Relaxed surfaces of TiLi2B4 (R-3m)

Miller indices refer to the conventional cell with roughly a = 3.0 Å, c = 26.7 Å. A slab's termination, or an adsorbate's site, needn't be the most stable one. Unless it was free, the lattice is the bulk crystal's, which may come from another functional.

A (0001) slab (4 B, 2 Li and 1 Ti atoms), relaxed in r2SCAN:
7
Lattice="3.0322 0 0 -1.5161 2.6259 0 0 0 20.7835" pbc="T T F"
Li 0 0 7.403
B 1.516 0.875 8.815
B 0 1.751 8.815
Ti 0 0 10.392
B 1.516 0.875 11.969
B 0 1.751 11.969
Li 0 0 13.38

A (0001) slab with H added as an adsorbate (16 B, 1 H, 8 Li and 4 Ti atoms), relaxed in r2SCAN with the first 16 atoms held:
29
Lattice="6.0643 0 0 -3.0322 5.2518 0 0 0 20.7835" pbc="T T F"
Li 0 0 6.153
Li 3.032 0 6.153
Li -1.516 2.626 6.153
Li 1.516 2.626 6.153
B 1.516 0.875 7.565
B 4.548 0.875 7.565
B 0 1.751 7.565
B 3.032 1.751 7.565
B 0 3.501 7.565
B 3.032 3.501 7.565
B -1.516 4.377 7.565
B 1.516 4.377 7.565
Ti 0 0 9.142
Ti 3.032 0 9.142
Ti -1.516 2.626 9.142
Ti 1.516 2.626 9.142
B 3.032 3.501 10.645
B 3.032 1.748 10.707
B -1.514 4.378 10.707
B 1.514 4.378 10.707
B 1.514 0.877 10.755
B 4.551 0.877 10.755
B 0 1.751 10.776
B 0 3.498 10.755
Li 3.032 0 12.153
Li 1.669 2.714 12.289
Li 4.395 2.714 12.289
Li 3.032 5.075 12.289
H 3.032 3.501 13.441

A (0001) slab with H added as an adsorbate (16 B, 1 H, 8 Li and 4 Ti atoms), relaxed in r2SCAN with the first 16 atoms held:
29
Lattice="6.0643 0 0 -3.0322 5.2518 0 0 0 20.7835" pbc="T T F"
Li 0 0 6.153
Li 3.032 0 6.153
Li -1.516 2.626 6.153
Li 1.516 2.626 6.153
B 1.516 0.875 7.565
B 4.548 0.875 7.565
B 0 1.751 7.565
B 3.032 1.751 7.565
B 0 3.501 7.565
B 3.032 3.501 7.565
B -1.516 4.377 7.565
B 1.516 4.377 7.565
Ti 0 0 9.142
Ti 3.032 0 9.142
Ti -1.516 2.626 9.142
Ti 1.516 2.626 9.142
B 1.515 0.876 10.736
B 3.033 1.75 10.736
B 0 3.5 10.736
B 3.029 3.499 10.671
B -1.513 4.378 10.671
B 1.516 4.378 10.736
B 4.549 0.876 10.766
B -0.001 1.75 10.766
Li 1.583 2.664 12.207
Li -0.067 5.213 12.207
Li -1.592 2.757 12.287
Li -2.956 5.121 12.287
H -2.274 3.939 13.54

A (0001) slab with H added as an adsorbate (16 B, 1 H, 8 Li and 4 Ti atoms), relaxed in r2SCAN with the first 16 atoms held:
29
Lattice="6.0643 0 0 -3.0322 5.2518 0 0 0 20.7835" pbc="T T F"
Li 0 0 6.153
Li 3.032 0 6.153
Li -1.516 2.626 6.153
Li 1.516 2.626 6.153
B 1.516 0.875 7.565
B 4.548 0.875 7.565
B 0 1.751 7.565
B 3.032 1.751 7.565
B 0 3.501 7.565
B 3.032 3.501 7.565
B -1.516 4.377 7.565
B 1.516 4.377 7.565
Ti 0 0 9.142
Ti 3.032 0 9.142
Ti -1.516 2.626 9.142
Ti 1.516 2.626 9.142
B 1.518 0.877 10.723
B 4.546 0.877 10.723
B 0 1.753 10.723
B 3.032 3.499 10.723
B -1.514 4.375 10.723
B 1.514 4.375 10.723
B 3.032 1.751 10.751
B 0 3.501 10.751
Li 0 0 12.207
Li 3.032 0 12.238
Li -1.516 2.626 12.238
Li 1.516 2.626 12.238
H 0 0 13.886

A (0001) slab with CH3 added as an adsorbate (16 B, 1 C, 3 H, 8 Li and 4 Ti atoms), relaxed in r2SCAN with the first 16 atoms held:
32
Lattice="6.0643 0 0 -3.0322 5.2518 0 0 0 20.7835" pbc="T T F"
Li 0 0 6.153
Li 3.032 0 6.153
Li -1.516 2.626 6.153
Li 1.516 2.626 6.153
B 1.516 0.875 7.565
B 4.548 0.875 7.565
B 0 1.751 7.565
B 3.032 1.751 7.565
B 0 3.501 7.565
B 3.032 3.501 7.565
B -1.516 4.377 7.565
B 1.516 4.377 7.565
Ti 0 0 9.142
Ti 3.032 0 9.142
Ti -1.516 2.626 9.142
Ti 1.516 2.626 9.142
B 4.548 0.875 10.642
B 0.003 1.752 10.71
B 3.03 1.752 10.71
B 1.516 4.373 10.71
B 1.516 0.871 10.758
B -0.003 3.503 10.758
B 3.036 3.503 10.758
B -1.516 4.377 10.777
Li 1.516 2.626 12.138
Li 3.209 0.102 12.304
Li 5.892 0.1 12.298
Li 4.548 2.427 12.298
C 4.561 0.883 13.993
H 3.713 0.393 14.5
H 5.43 0.393 14.468
H 4.571 1.88 14.468

A (0001) slab with CH3 added as an adsorbate (16 B, 1 C, 3 H, 8 Li and 4 Ti atoms), relaxed in r2SCAN with the first 16 atoms held:
32
Lattice="6.0643 0 0 -3.0322 5.2518 0 0 0 20.7835" pbc="T T F"
Li 0 0 6.153
Li 3.032 0 6.153
Li -1.516 2.626 6.153
Li 1.516 2.626 6.153
B 1.516 0.875 7.565
B 4.548 0.875 7.565
B 0 1.751 7.565
B 3.032 1.751 7.565
B 0 3.501 7.565
B 3.032 3.501 7.565
B -1.516 4.377 7.565
B 1.516 4.377 7.565
Ti 0 0 9.142
Ti 3.032 0 9.142
Ti -1.516 2.626 9.142
Ti 1.516 2.626 9.142
B 1.514 0.876 10.738
B 3.034 1.75 10.737
B 0 3.499 10.737
B 3.029 3.499 10.668
B -1.512 4.379 10.668
B 1.516 4.379 10.738
B 4.55 0.877 10.767
B -0.002 1.75 10.767
Li 1.578 2.66 12.191
Li -0.06 5.215 12.191
Li -1.618 2.802 12.321
Li -2.939 5.091 12.303
C -2.288 3.962 14.082
H -2.806 4.86 14.468
H 3.253 3.142 14.599
H -1.316 4.005 14.599

A (0001) slab with CH3 added as an adsorbate (16 B, 1 C, 3 H, 8 Li and 4 Ti atoms), relaxed in r2SCAN with the first 16 atoms held:
32
Lattice="6.0643 0 0 -3.0322 5.2518 0 0 0 20.7835" pbc="T T F"
Li 0 0 6.153
Li 3.032 0 6.153
Li -1.516 2.626 6.153
Li 1.516 2.626 6.153
B 1.516 0.875 7.565
B 4.548 0.875 7.565
B 0 1.751 7.565
B 3.032 1.751 7.565
B 0 3.501 7.565
B 3.032 3.501 7.565
B -1.516 4.377 7.565
B 1.516 4.377 7.565
Ti 0 0 9.142
Ti 3.032 0 9.142
Ti -1.516 2.626 9.142
Ti 1.516 2.626 9.142
B 1.517 0.876 10.723
B 4.547 0.875 10.723
B 0 1.751 10.723
B 3.032 1.751 10.747
B 0 3.501 10.747
B 3.032 3.501 10.723
B -1.516 4.376 10.723
B 1.515 4.376 10.723
Li 3.029 0 12.213
Li -1.515 2.623 12.213
Li 1.517 2.628 12.213
Li 0 0 12.26
C 0 0 14.345
H 1.009 0 14.777
H -0.504 0.873 14.777
H 2.528 4.378 14.777
